Relaxed structures from a DFT study of interstitial O at the coincidence interface of RuAl(110) with Ti-terminated TiN(111)

They can include metastable forms and reference structures, such as a clean host or a free molecule. Learned potentials proposed many of the starting structures, and made any amorphous part.

A periodic cell (Al78N63ORu78Ti84), relaxed in r2SCAN with the first 68 atoms held:
304
Lattice="-2.9827 8.4365 0 -17.8964 -4.2182 0 0.049 0.2962 22.4024" pbc="T T T"
N -12.57 -0.913 18.349
N -15.535 -0.338 18.343
N -14.607 4.693 18.337
N -14.542 -3.151 18.364
N -17.485 -2.55 18.403
N -9.612 -1.518 18.416
N -18.515 0.248 18.357
N -7.617 0.705 18.439
N -10.617 1.309 18.4
N -13.598 1.882 18.378
N -16.556 2.457 18.387
N -19.497 3.048 18.406
N -8.658 3.514 18.415
N -11.647 4.104 18.364
N -3.623 5.074 18.389
N -6.622 5.694 18.447
N -4.571 7.875 18.431
N -4.587 0.071 18.464
N -2.596 2.283 18.455
N -5.631 2.909 18.454
N -9.627 6.313 18.472
Ti -12.896 -2.577 19.523
Ti -15.791 -1.997 19.533
Ti -11.995 2.434 19.497
Ti -0.883 2.808 19.515
Ti -14.958 3.036 19.514
Ti -12.997 5.222 19.54
Ti -4.922 6.165 19.546
Ti -7.98 -0.923 19.558
Ti -10.929 -0.317 19.562
Ti -13.887 0.222 19.587
Ti -2.849 0.608 19.623
Ti -16.855 0.752 19.596
Ti -5.904 1.201 19.615
Ti -8.972 1.828 19.593
Ti -3.946 3.429 19.582
Ti -17.883 3.623 19.553
Ti -7.011 4.033 19.61
Ti -10.038 4.619 19.611
Ti -1.94 5.539 19.564
Ti -7.95 6.827 19.589
Ti -2.895 8.449 19.572
Ru -15.34 4.634 21.64
Ru -18.453 4.808 21.649
Ru -12.335 0.42 21.672
Ru -9.36 0.365 21.673
Ru -15.378 0.53 21.69
Ru -18.414 0.641 21.697
Ru -0.652 0.641 21.748
Ru -12.19 4.625 21.726
Ru -3.452 4.836 21.716
Ru -6.486 0.363 21.788
Ru -9.165 4.659 21.817
Ru -6.302 4.822 21.774
Al -10.859 -1.746 21.929
Al -13.932 -1.593 21.899
Al -17.003 -1.483 21.92
Ru -3.638 0.549 21.852
Al -13.752 2.548 21.922
Al -10.732 2.527 21.921
Al -16.845 2.63 21.941
Al -7.798 2.546 21.99
Al -4.996 2.647 22.024
Al -2.088 2.718 21.974
Al -19.919 2.755 21.967
Al -10.791 6.669 22.092
Al -4.99 6.977 22.1
Al -7.888 6.814 22.215
Al -16.96 -3.939 1.527
Ru -15.452 -1.865 1.529
Ru -12.427 -1.92 1.524
Al -13.914 0.2 1.49
Al -10.912 0.169 1.508
Al -16.941 0.258 1.502
Ru -15.403 2.324 1.539
Al -16.923 4.448 1.483
Al -13.893 4.393 1.502
Al -2.038 4.495 1.539
Ru -9.434 -1.949 1.6
Ru -18.451 -1.828 1.581
Al -7.964 0.186 1.6
Al -2.055 0.281 1.615
Ru -12.389 2.285 1.555
Ru -9.421 2.291 1.6
Ru -6.471 2.324 1.644
Ru -18.431 2.376 1.556
Ru -3.519 2.368 1.629
Al -10.891 4.378 1.6
Al -4.976 4.464 1.618
Ru -3.515 6.612 1.635
Al -5.027 0.23 1.671
Al -7.911 4.417 1.664
Ru -9.447 6.506 1.733
Ru -6.468 6.578 1.737
Al -13.933 -1.875 3.638
Ru -15.434 0.236 3.6
Ru -12.428 0.223 3.612
Ru -18.432 0.251 3.636
Ru -15.423 4.447 3.613
Ru -18.413 4.466 3.622
Al -16.935 -1.864 3.667
Al -10.945 -1.887 3.681
Ru -9.452 0.218 3.674
Ru -6.489 0.225 3.744
Ru -3.51 0.245 3.743
Ru -0.525 0.255 3.679
Al -13.926 2.334 3.654
Al -10.934 2.331 3.707
Al -19.907 2.362 3.714
Al -16.929 2.35 3.652
Al -2.025 2.356 3.732
Ru -12.44 4.431 3.666
Ru -9.454 4.435 3.735
Ru -6.469 4.452 3.749
Ru -3.502 4.469 3.7
Al -7.965 2.335 3.761
Al -4.993 2.347 3.775
Al -10.966 6.547 3.778
Al -7.97 6.559 3.834
Al -4.98 6.573 3.802
Ru -15.429 -1.874 5.74
Al -16.939 0.238 5.694
Al -13.946 0.252 5.667
Al -10.942 0.259 5.732
Ru -15.448 2.363 5.749
Al -19.9 4.453 5.747
Al -16.921 4.466 5.724
Ru -18.416 -1.884 5.805
Ru -12.44 -1.85 5.76
Ru -9.474 -1.848 5.837
Al -2.01 0.233 5.81
Al -7.983 0.255 5.832
Ru -18.418 2.344 5.792
Ru -12.459 2.374 5.777
Ru -9.47 2.374 5.848
Al -2.016 4.446 5.773
Al -13.947 4.476 5.751
Al -10.978 4.475 5.812
Al -4.986 4.452 5.846
Al -4.995 0.242 5.863
Ru -3.502 2.338 5.872
Ru -6.488 2.355 5.891
Al -7.983 4.469 5.853
Ru -9.482 6.581 5.896
Ru -6.48 6.565 5.901
Ru -3.49 6.555 5.856
Al -13.901 -1.844 7.811
Ru -15.448 0.248 7.754
Ru -12.461 0.317 7.771
Al -14.008 2.405 7.843
Al -16.887 -1.886 7.859
Al -10.964 -1.809 7.914
Ru -18.421 0.199 7.853
Ru -0.502 0.192 7.886
Ru -9.494 0.314 7.918
Al -19.885 2.306 7.947
Al -16.949 2.343 7.871
Al -11.015 2.435 7.917
Ru -3.483 4.417 7.944
Ru -18.412 4.456 7.857
Ru -15.447 4.494 7.864
Ru -12.497 4.52 7.924
Ru -3.474 0.221 7.97
Ru -6.495 0.277 7.984
Al -4.984 2.341 8.02
Al -1.972 2.301 7.971
Al -8.011 2.4 8.009
Ru -9.515 4.514 7.957
Ru -6.504 4.467 7.966
Al -4.973 6.529 8
Al -10.997 6.63 8.005
Al -7.99 6.592 8.018
Al -13.97 0.345 9.687
Al -16.909 0.173 9.774
Al -11.061 0.451 9.837
Al -16.915 4.406 9.812
Ru -15.282 -1.742 9.928
Al -19.857 4.341 9.862
Al -1.95 4.312 9.942
Al -14.094 4.574 9.947
Al -1.863 0.125 9.982
Al -4.932 0.224 10.011
Al -8.008 0.383 9.988
Al -5.01 4.434 9.97
Al -8.089 4.532 9.991
Al -11.11 4.563 9.994
Ru -12.385 -1.63 10.13
Ru -15.569 2.307 10.137
Ru -12.694 2.47 10.103
Ru -18.203 -1.987 10.154
Ru -18.447 2.256 10.213
Ru -9.646 2.465 10.192
Ru -3.454 6.42 10.209
Ru -6.469 6.542 10.222
Ru -9.51 6.658 10.242
Ru -9.506 -1.718 10.257
Ru -3.397 2.256 10.263
Ru -6.506 2.433 10.274
O -14.582 -3.177 11.342
Ti -12.881 -2.597 12.289
Ti -16.006 -2.035 12.286
Ti -13.858 0.211 12.326
Ti -11.792 2.433 12.305
Ti -1.041 2.808 12.341
Ti -14.806 3.007 12.317
Ti -17.869 3.562 12.334
Ti -12.849 5.216 12.326
Ti -4.981 6.296 12.319
Ti -7.947 6.833 12.327
Ti -7.919 -1.064 12.351
Ti -10.854 -0.466 12.355
Ti -3.062 0.609 12.381
Ti -16.9 0.858 12.366
Ti -5.957 1.193 12.391
Ti -8.835 1.834 12.377
Ti -3.955 3.426 12.36
Ti -6.88 4.017 12.398
Ti -9.836 4.618 12.418
Ti -1.994 5.717 12.363
Ti -3.045 8.444 12.397
N -12.196 0.735 13.443
N -11.207 -2.086 13.486
N -14.243 -1.476 13.452
N -17.251 -0.847 13.479
N -9.23 0.137 13.505
N -1.364 1.155 13.508
N -15.205 1.338 13.465
N -4.31 1.764 13.549
N -18.207 1.941 13.545
N -13.165 3.536 13.509
N -2.338 3.992 13.509
N -16.188 4.129 13.479
N -5.28 4.593 13.527
N -19.224 4.745 13.476
N -8.236 5.173 13.537
N -11.211 5.745 13.518
N -6.28 -0.47 13.567
N -7.227 2.36 13.578
N -10.184 2.949 13.551
N -3.317 6.791 13.559
N -6.3 7.389 13.571
Ti -14.571 -3.146 14.668
Ti -17.566 -2.533 14.691
Ti -9.568 -1.549 14.699
Ti -12.552 -0.936 14.68
Ti -15.565 -0.337 14.669
Ti -18.557 0.276 14.696
Ti -7.607 0.676 14.746
Ti -10.564 1.273 14.692
Ti -13.532 1.85 14.656
Ti -2.639 2.286 14.72
Ti -16.52 2.462 14.691
Ti -19.52 3.093 14.717
Ti -11.554 4.088 14.727
Ti -14.543 4.692 14.692
Ti -3.638 5.124 14.72
Ti -6.612 5.708 14.724
Ti -9.57 6.296 14.733
Ti -4.625 7.923 14.743
Ti -4.637 0.081 14.77
Ti -5.604 2.89 14.758
Ti -8.567 3.497 14.767
N -12.896 -2.611 15.911
N -15.878 -2.014 15.922
N -10.913 -0.392 15.938
N -13.897 0.198 15.908
N -16.874 0.793 15.929
N -11.906 2.411 15.936
N -14.888 3.005 15.916
N -17.866 3.612 15.936
N -12.898 5.233 15.942
N -7.926 -0.99 15.983
N -2.968 0.618 15.993
N -5.946 1.223 16.008
N -8.924 1.82 15.98
N -0.975 2.809 15.958
N -3.961 3.425 15.983
N -6.94 4.04 16
N -9.92 4.64 15.982
N -1.968 5.625 15.96
N -4.954 6.244 15.988
N -7.932 6.847 16.006
N -2.959 8.442 15.96
Ti -14.208 -1.468 17.146
Ti -13.264 3.554 17.148
Ti -11.24 -2.059 17.173
Ti -17.201 -0.881 17.165
Ti -6.279 -0.45 17.243
Ti -9.278 0.163 17.214
Ti -12.258 0.756 17.183
Ti -1.29 1.136 17.227
Ti -15.218 1.341 17.189
Ti -18.196 1.918 17.199
Ti -7.269 2.355 17.242
Ti -10.269 2.961 17.193
Ti -2.311 3.938 17.207
Ti -16.229 4.157 17.159
Ti -5.303 4.563 17.238
Ti -19.192 4.754 17.195
Ti -11.266 5.78 17.224
Ti -3.271 6.753 17.216
Ti -6.264 7.375 17.246
Ti -4.268 1.753 17.272
Ti -8.295 5.192 17.258

A periodic cell (Al78N63ORu78Ti84), relaxed in r2SCAN with the first 68 atoms held:
304
Lattice="-2.9827 8.4365 0 -17.8964 -4.2182 0 0.049 0.2962 22.4024" pbc="T T T"
N -12.57 -0.913 18.349
N -15.535 -0.338 18.343
N -14.607 4.693 18.337
N -14.542 -3.151 18.364
N -17.485 -2.55 18.403
N -9.612 -1.518 18.416
N -18.515 0.248 18.357
N -7.617 0.705 18.439
N -10.617 1.309 18.4
N -13.598 1.882 18.378
N -16.556 2.457 18.387
N -19.497 3.048 18.406
N -8.658 3.514 18.415
N -11.647 4.104 18.364
N -3.623 5.074 18.389
N -6.622 5.694 18.447
N -4.571 7.875 18.431
N -4.587 0.071 18.464
N -2.596 2.283 18.455
N -5.631 2.909 18.454
N -9.627 6.313 18.472
Ti -12.896 -2.577 19.523
Ti -15.791 -1.997 19.533
Ti -11.995 2.434 19.497
Ti -0.883 2.808 19.515
Ti -14.958 3.036 19.514
Ti -12.997 5.222 19.54
Ti -4.922 6.165 19.546
Ti -7.98 -0.923 19.558
Ti -10.929 -0.317 19.562
Ti -13.887 0.222 19.587
Ti -2.849 0.608 19.623
Ti -16.855 0.752 19.596
Ti -5.904 1.201 19.615
Ti -8.972 1.828 19.593
Ti -3.946 3.429 19.582
Ti -17.883 3.623 19.553
Ti -7.011 4.033 19.61
Ti -10.038 4.619 19.611
Ti -1.94 5.539 19.564
Ti -7.95 6.827 19.589
Ti -2.895 8.449 19.572
Ru -15.34 4.634 21.64
Ru -18.453 4.808 21.649
Ru -12.335 0.42 21.672
Ru -9.36 0.365 21.673
Ru -15.378 0.53 21.69
Ru -18.414 0.641 21.697
Ru -0.652 0.641 21.748
Ru -12.19 4.625 21.726
Ru -3.452 4.836 21.716
Ru -6.486 0.363 21.788
Ru -9.165 4.659 21.817
Ru -6.302 4.822 21.774
Al -10.859 -1.746 21.929
Al -13.932 -1.593 21.899
Al -17.003 -1.483 21.92
Ru -3.638 0.549 21.852
Al -13.752 2.548 21.922
Al -10.732 2.527 21.921
Al -16.845 2.63 21.941
Al -7.798 2.546 21.99
Al -4.996 2.647 22.024
Al -2.088 2.718 21.974
Al -19.919 2.755 21.967
Al -10.791 6.669 22.092
Al -4.99 6.977 22.1
Al -7.888 6.814 22.215
Al -16.95 -3.963 1.534
Ru -15.444 -1.891 1.532
Ru -12.422 -1.948 1.524
Al -10.904 0.145 1.504
Al -16.933 0.235 1.504
Al -13.904 0.177 1.488
Ru -15.396 2.297 1.539
Al -16.914 4.424 1.488
Al -13.888 4.369 1.503
Al -2.028 4.473 1.542
Ru -9.427 -1.974 1.601
Ru -18.44 -1.853 1.586
Al -7.955 0.163 1.598
Al -2.042 0.258 1.624
Ru -12.381 2.26 1.552
Ru -9.412 2.267 1.597
Ru -6.46 2.3 1.643
Ru -3.508 2.344 1.631
Ru -18.423 2.35 1.559
Al -10.882 4.355 1.595
Al -4.965 4.442 1.62
Ru -3.505 6.589 1.637
Al -5.014 0.208 1.675
Al -7.9 4.394 1.659
Ru -9.438 6.482 1.732
Ru -6.458 6.555 1.737
Al -13.917 -1.928 3.641
Ru -18.413 0.201 3.641
Ru -15.416 0.186 3.599
Ru -12.412 0.173 3.607
Ru -18.397 4.414 3.633
Ru -15.409 4.396 3.619
Al -16.912 -1.915 3.678
Al -10.931 -1.937 3.679
Ru -9.437 0.173 3.669
Ru -6.471 0.184 3.742
Ru -3.491 0.203 3.75
Ru -0.503 0.209 3.694
Al -19.886 2.313 3.721
Al -16.91 2.298 3.657
Al -13.91 2.284 3.653
Al -10.919 2.284 3.701
Al -2.006 2.31 3.738
Ru -12.424 4.384 3.661
Ru -9.436 4.393 3.729
Ru -6.453 4.413 3.747
Ru -3.483 4.426 3.705
Al -7.949 2.293 3.758
Al -4.977 2.307 3.775
Al -10.949 6.503 3.776
Al -7.954 6.517 3.833
Al -4.962 6.53 3.805
Al -16.908 0.161 5.695
Al -13.912 0.174 5.661
Al -10.923 0.191 5.724
Al -16.9 4.382 5.739
Al -13.921 4.399 5.746
Ru -18.385 -1.954 5.814
Ru -15.396 -1.952 5.76
Ru -12.416 -1.933 5.761
Ru -9.451 -1.914 5.831
Al -7.957 0.197 5.821
Al -1.98 0.173 5.829
Ru -18.386 2.261 5.801
Ru -15.416 2.278 5.756
Ru -12.435 2.3 5.773
Ru -9.449 2.313 5.841
Al -19.86 4.382 5.776
Al -10.952 4.412 5.799
Al -4.969 4.398 5.842
Al -1.982 4.378 5.785
Al -4.976 0.187 5.865
Ru -6.467 2.302 5.889
Ru -3.479 2.279 5.874
Al -7.963 4.413 5.851
Ru -9.46 6.524 5.894
Ru -6.461 6.512 5.902
Ru -3.461 6.493 5.86
Al -13.869 -1.968 7.832
Ru -15.395 0.122 7.755
Ru -12.431 0.204 7.767
Al -13.968 2.292 7.847
Al -16.843 -2.025 7.878
Al -10.929 -1.907 7.9
Ru -18.35 0.097 7.878
Ru -0.458 0.097 7.916
Ru -9.46 0.238 7.896
Al -16.889 2.243 7.884
Al -10.993 2.34 7.904
Ru -18.357 4.328 7.903
Ru -3.462 4.348 7.928
Ru -15.403 4.386 7.866
Ru -12.456 4.427 7.905
Ru -6.474 0.215 7.984
Ru -3.453 0.157 7.977
Al -19.848 2.212 7.951
Al -1.944 2.219 7.965
Al -7.991 2.336 8.003
Al -4.965 2.277 8.024
Ru -9.495 4.44 7.952
Ru -6.483 4.406 7.97
Al -7.973 6.527 8.019
Al -4.953 6.462 7.999
Al -10.967 6.555 7.997
Al -13.916 0.156 9.693
Al -16.774 -0.056 9.784
Al -11.028 0.316 9.8
Al -1.942 4.242 9.888
Al -16.796 4.328 9.903
Al -14.002 4.44 9.911
Al -1.874 0.028 9.992
Al -4.92 0.174 10.018
Al -7.991 0.328 9.977
Al -19.739 4.255 9.95
Al -4.983 4.383 9.971
Al -11.101 4.476 9.991
Al -8.089 4.457 9.99
Ru -15.184 -2.019 10.071
Ru -12.339 -1.825 10.116
Ru -18.357 2.217 10.115
Ru -12.656 2.322 10.093
Ru -18.2 -2.178 10.163
Ru -9.474 -1.789 10.231
Ru -15.517 2.123 10.156
Ru -9.653 2.376 10.179
Ru -3.41 6.367 10.208
Ru -6.461 6.475 10.226
Ru -9.497 6.591 10.244
Ru -3.371 2.218 10.266
Ru -6.499 2.384 10.27
O -18.639 0.473 11.342
Ti -12.967 -2.569 12.303
Ti -16.003 -1.975 12.296
Ti -13.905 0.249 12.325
Ti -11.801 2.443 12.304
Ti -1.017 2.841 12.298
Ti -14.837 3.032 12.305
Ti -12.875 5.239 12.317
Ti -4.992 6.307 12.326
Ti -7.953 6.833 12.329
Ti -7.925 -1.062 12.355
Ti -10.876 -0.442 12.355
Ti -3.06 0.621 12.378
Ti -16.928 0.933 12.356
Ti -5.952 1.201 12.393
Ti -8.837 1.838 12.369
Ti -3.96 3.432 12.378
Ti -17.91 3.681 12.352
Ti -6.879 4.022 12.404
Ti -9.846 4.626 12.413
Ti -2.046 5.782 12.352
Ti -3.078 8.491 12.399
N -12.214 0.751 13.441
N -16.275 -3.643 13.47
N -11.243 -2.074 13.474
N -14.27 -1.429 13.456
N -17.269 -0.792 13.486
N -9.242 0.141 13.493
N -1.376 1.186 13.51
N -15.205 1.38 13.482
N -18.229 2.015 13.529
N -10.191 2.956 13.547
N -13.183 3.549 13.493
N -2.338 4.022 13.508
N -16.216 4.162 13.459
N -5.287 4.605 13.532
N -8.241 5.175 13.536
N -11.222 5.75 13.513
N -6.285 -0.467 13.563
N -4.307 1.772 13.554
N -7.23 2.365 13.578
N -3.351 6.827 13.573
N -6.308 7.397 13.573
Ti -14.591 -3.118 14.651
Ti -17.569 -2.513 14.688
Ti -9.576 -1.539 14.7
Ti -12.573 -0.921 14.674
Ti -15.569 -0.305 14.674
Ti -18.575 0.317 14.722
Ti -7.615 0.679 14.742
Ti -10.564 1.28 14.69
Ti -13.543 1.872 14.655
Ti -2.644 2.295 14.731
Ti -16.53 2.506 14.679
Ti -19.539 3.137 14.72
Ti -11.569 4.099 14.723
Ti -14.573 4.709 14.668
Ti -3.662 5.147 14.734
Ti -6.62 5.711 14.728
Ti -9.578 6.299 14.732
Ti -4.637 7.943 14.749
Ti -4.647 0.091 14.77
Ti -5.608 2.897 14.761
Ti -8.574 3.502 14.765
N -12.907 -2.598 15.909
N -15.888 -1.991 15.923
N -10.922 -0.387 15.933
N -13.902 0.213 15.91
N -16.882 0.818 15.927
N -11.911 2.419 15.933
N -14.893 3.022 15.917
N -17.879 3.634 15.932
N -12.91 5.239 15.934
N -7.935 -0.988 15.979
N -2.977 0.631 15.996
N -5.95 1.226 16.008
N -8.929 1.823 15.978
N -0.98 2.83 15.956
N -3.963 3.436 15.981
N -6.946 4.044 16.001
N -9.927 4.644 15.98
N -1.977 5.648 15.959
N -4.965 6.253 15.992
N -7.938 6.851 16.005
N -2.972 8.463 15.964
Ti -14.213 -1.462 17.146
Ti -13.266 3.56 17.149
Ti -11.241 -2.055 17.17
Ti -17.207 -0.871 17.168
Ti -6.282 -0.45 17.241
Ti -9.282 0.165 17.213
Ti -12.261 0.762 17.182
Ti -1.292 1.145 17.228
Ti -15.223 1.348 17.188
Ti -18.198 1.925 17.199
Ti -7.273 2.356 17.239
Ti -10.273 2.963 17.189
Ti -2.315 3.944 17.21
Ti -16.232 4.166 17.155
Ti -5.306 4.564 17.239
Ti -19.195 4.765 17.193
Ti -11.268 5.782 17.224
Ti -3.27 6.758 17.214
Ti -6.267 7.379 17.244
Ti -4.268 1.757 17.271
Ti -8.298 5.194 17.26

A periodic cell (Al78N63ORu78Ti84), relaxed in r2SCAN with the first 68 atoms held:
304
Lattice="-2.9827 8.4365 0 -17.8964 -4.2182 0 0.049 0.2962 22.4024" pbc="T T T"
N -12.57 -0.913 18.349
N -15.535 -0.338 18.343
N -14.607 4.693 18.337
N -14.542 -3.151 18.364
N -17.485 -2.55 18.403
N -9.612 -1.518 18.416
N -18.515 0.248 18.357
N -7.617 0.705 18.439
N -10.617 1.309 18.4
N -13.598 1.882 18.378
N -16.556 2.457 18.387
N -19.497 3.048 18.406
N -8.658 3.514 18.415
N -11.647 4.104 18.364
N -3.623 5.074 18.389
N -6.622 5.694 18.447
N -4.571 7.875 18.431
N -4.587 0.071 18.464
N -2.596 2.283 18.455
N -5.631 2.909 18.454
N -9.627 6.313 18.472
Ti -12.896 -2.577 19.523
Ti -15.791 -1.997 19.533
Ti -11.995 2.434 19.497
Ti -0.883 2.808 19.515
Ti -14.958 3.036 19.514
Ti -12.997 5.222 19.54
Ti -4.922 6.165 19.546
Ti -7.98 -0.923 19.558
Ti -10.929 -0.317 19.562
Ti -13.887 0.222 19.587
Ti -2.849 0.608 19.623
Ti -16.855 0.752 19.596
Ti -5.904 1.201 19.615
Ti -8.972 1.828 19.593
Ti -3.946 3.429 19.582
Ti -17.883 3.623 19.553
Ti -7.011 4.033 19.61
Ti -10.038 4.619 19.611
Ti -1.94 5.539 19.564
Ti -7.95 6.827 19.589
Ti -2.895 8.449 19.572
Ru -15.34 4.634 21.64
Ru -18.453 4.808 21.649
Ru -12.335 0.42 21.672
Ru -9.36 0.365 21.673
Ru -15.378 0.53 21.69
Ru -18.414 0.641 21.697
Ru -0.652 0.641 21.748
Ru -12.19 4.625 21.726
Ru -3.452 4.836 21.716
Ru -6.486 0.363 21.788
Ru -9.165 4.659 21.817
Ru -6.302 4.822 21.774
Al -10.859 -1.746 21.929
Al -13.932 -1.593 21.899
Al -17.003 -1.483 21.92
Ru -3.638 0.549 21.852
Al -13.752 2.548 21.922
Al -10.732 2.527 21.921
Al -16.845 2.63 21.941
Al -7.798 2.546 21.99
Al -4.996 2.647 22.024
Al -2.088 2.718 21.974
Al -19.919 2.755 21.967
Al -10.791 6.669 22.092
Al -4.99 6.977 22.1
Al -7.888 6.814 22.215
Al -16.951 -3.941 1.531
Ru -15.444 -1.867 1.533
Ru -12.422 -1.923 1.526
Al -13.907 0.198 1.491
Al -10.906 0.168 1.508
Al -16.932 0.257 1.505
Ru -15.396 2.321 1.538
Al -16.915 4.446 1.486
Al -13.887 4.392 1.503
Al -2.027 4.495 1.54
Ru -9.428 -1.948 1.601
Ru -18.44 -1.829 1.585
Al -7.955 0.186 1.599
Al -2.041 0.281 1.619
Ru -12.383 2.284 1.552
Ru -9.413 2.291 1.597
Ru -6.46 2.325 1.642
Ru -18.423 2.374 1.557
Ru -3.508 2.368 1.63
Al -10.883 4.377 1.598
Al -4.964 4.465 1.619
Ru -3.506 6.612 1.636
Al -5.013 0.231 1.673
Al -7.899 4.417 1.661
Ru -9.439 6.507 1.733
Ru -6.457 6.58 1.737
Al -13.919 -1.88 3.644
Ru -18.413 0.246 3.642
Ru -15.418 0.232 3.604
Ru -12.416 0.218 3.613
Ru -15.41 4.442 3.616
Ru -18.399 4.463 3.629
Al -16.914 -1.867 3.677
Al -10.935 -1.889 3.682
Ru -9.438 0.217 3.671
Ru -6.471 0.229 3.738
Ru -3.485 0.246 3.746
Ru -0.503 0.254 3.69
Al -16.915 2.346 3.652
Al -13.914 2.331 3.652
Al -10.921 2.329 3.698
Al -19.888 2.359 3.717
Al -2.003 2.354 3.736
Ru -12.426 4.431 3.662
Ru -9.436 4.437 3.73
Ru -6.45 4.455 3.748
Ru -3.48 4.468 3.703
Al -7.947 2.337 3.755
Al -4.971 2.349 3.773
Al -10.951 6.548 3.776
Al -7.949 6.561 3.832
Al -4.956 6.574 3.804
Al -16.913 0.228 5.703
Al -13.924 0.246 5.675
Al -10.926 0.257 5.732
Ru -15.431 2.35 5.747
Al -16.902 4.457 5.73
Al -13.931 4.47 5.744
Ru -18.385 -1.889 5.816
Ru -15.402 -1.878 5.758
Ru -12.423 -1.856 5.767
Ru -9.455 -1.846 5.833
Al -1.973 0.231 5.829
Al -7.958 0.259 5.82
Ru -18.392 2.334 5.798
Ru -12.437 2.372 5.767
Ru -9.45 2.371 5.834
Al -19.869 4.449 5.768
Al -1.983 4.442 5.784
Al -10.95 4.48 5.802
Al -7.962 4.472 5.85
Al -4.953 4.455 5.843
Al -4.961 0.246 5.855
Ru -3.47 2.339 5.874
Ru -6.459 2.36 5.882
Ru -9.456 6.589 5.889
Ru -6.45 6.568 5.899
Ru -3.457 6.554 5.863
Al -13.879 -1.86 7.839
Ru -15.414 0.224 7.777
Ru -12.441 0.306 7.778
Al -13.989 2.386 7.817
Al -16.848 -1.915 7.885
Al -10.941 -1.816 7.912
Ru -18.37 0.185 7.868
Ru -0.449 0.19 7.922
Ru -9.459 0.315 7.908
Al -16.916 2.336 7.882
Al -10.999 2.426 7.896
Ru -18.369 4.435 7.876
Ru -3.445 4.42 7.947
Ru -15.42 4.48 7.866
Ru -12.469 4.517 7.899
Ru -3.442 0.226 7.973
Ru -6.455 0.281 7.963
Al -19.846 2.303 7.966
Al -4.952 2.349 8.018
Al -1.938 2.298 7.976
Al -7.974 2.41 7.984
Ru -9.484 4.512 7.952
Ru -6.46 4.477 7.955
Al -4.934 6.54 8.002
Al -10.963 6.631 7.99
Al -7.958 6.595 8.006
Al -13.93 0.3 9.712
Al -16.843 0.116 9.806
Al -11.026 0.382 9.783
Al -1.906 4.323 9.945
Al -19.742 4.373 9.939
Al -16.851 4.445 9.889
Al -14.066 4.591 9.928
Al -1.835 0.133 9.993
Al -4.906 0.237 10.009
Al -7.932 0.369 9.96
Al -4.973 4.45 9.967
Al -11.09 4.582 9.973
Al -8.038 4.57 9.972
Ru -15.209 -1.883 10.064
Ru -15.549 2.27 10.136
Ru -12.739 2.518 10.063
Ru -9.577 2.548 10.076
Ru -18.189 -1.987 10.16
Ru -12.372 -1.687 10.15
Ru -9.456 -1.739 10.238
Ru -18.386 2.252 10.197
Ru -3.412 6.44 10.217
Ru -6.436 6.555 10.219
Ru -9.472 6.663 10.228
Ru -3.372 2.269 10.263
Ru -6.485 2.455 10.27
O -10.488 1.19 11.389
Ti -12.945 -2.595 12.309
Ti -16.01 -1.994 12.293
Ti -7.923 -1.075 12.345
Ti -13.901 0.209 12.342
Ti -11.826 2.429 12.25
Ti -1.052 2.82 12.342
Ti -14.824 3.018 12.3
Ti -17.89 3.62 12.331
Ti -12.872 5.214 12.325
Ti -4.981 6.304 12.32
Ti -7.949 6.833 12.324
Ti -10.875 -0.494 12.365
Ti -3.064 0.612 12.382
Ti -16.921 0.88 12.367
Ti -5.965 1.187 12.386
Ti -8.827 1.79 12.378
Ti -3.957 3.426 12.361
Ti -6.885 4.012 12.394
Ti -9.843 4.611 12.415
Ti -2.003 5.73 12.354
Ti -3.055 8.461 12.399
N -11.241 -2.115 13.497
N -14.269 -1.467 13.46
N -17.27 -0.827 13.485
N -9.238 0.114 13.536
N -12.225 0.731 13.459
N -1.37 1.165 13.511
N -15.223 1.357 13.468
N -4.316 1.764 13.547
N -18.216 1.975 13.524
N -10.198 2.93 13.532
N -13.194 3.534 13.507
N -2.344 4.004 13.509
N -16.211 4.135 13.467
N -5.285 4.593 13.522
N -19.242 4.766 13.46
N -8.239 5.166 13.531
N -11.223 5.731 13.512
N -6.281 -0.475 13.565
N -7.227 2.354 13.577
N -3.323 6.802 13.558
N -6.302 7.39 13.571
Ti -14.594 -3.14 14.647
Ti -17.566 -2.527 14.687
Ti -9.569 -1.569 14.715
Ti -12.58 -0.956 14.692
Ti -15.576 -0.328 14.671
Ti -18.572 0.294 14.701
Ti -10.581 1.271 14.714
Ti -13.553 1.859 14.666
Ti -2.644 2.294 14.721
Ti -16.536 2.48 14.678
Ti -19.526 3.109 14.707
Ti -11.568 4.081 14.722
Ti -14.57 4.686 14.679
Ti -3.642 5.13 14.718
Ti -6.617 5.706 14.723
Ti -9.577 6.286 14.727
Ti -4.633 7.928 14.746
Ti -4.637 0.079 14.77
Ti -7.602 0.669 14.754
Ti -5.611 2.888 14.753
Ti -8.568 3.488 14.759
N -12.912 -2.614 15.915
N -15.887 -2.009 15.924
N -10.922 -0.399 15.94
N -13.904 0.202 15.911
N -16.883 0.802 15.928
N -11.915 2.409 15.936
N -14.9 3.002 15.922
N -17.876 3.62 15.933
N -12.911 5.226 15.94
N -7.932 -0.996 15.979
N -2.971 0.621 15.993
N -5.946 1.221 16.008
N -8.927 1.818 15.979
N -0.979 2.819 15.955
N -3.964 3.428 15.982
N -6.944 4.04 15.997
N -9.926 4.634 15.976
N -1.972 5.633 15.958
N -4.959 6.246 15.987
N -7.935 6.845 16.004
N -2.965 8.448 15.961
Ti -14.216 -1.467 17.145
Ti -13.264 3.554 17.147
Ti -11.242 -2.057 17.173
Ti -17.207 -0.878 17.167
Ti -6.281 -0.453 17.24
Ti -9.282 0.163 17.213
Ti -12.262 0.757 17.186
Ti -1.293 1.139 17.227
Ti -15.223 1.342 17.192
Ti -18.199 1.92 17.199
Ti -7.272 2.355 17.239
Ti -10.271 2.961 17.191
Ti -2.313 3.94 17.209
Ti -16.232 4.161 17.154
Ti -5.304 4.563 17.236
Ti -19.196 4.755 17.196
Ti -11.266 5.777 17.223
Ti -3.271 6.753 17.213
Ti -6.265 7.375 17.246
Ti -4.269 1.752 17.27
Ti -8.296 5.19 17.255
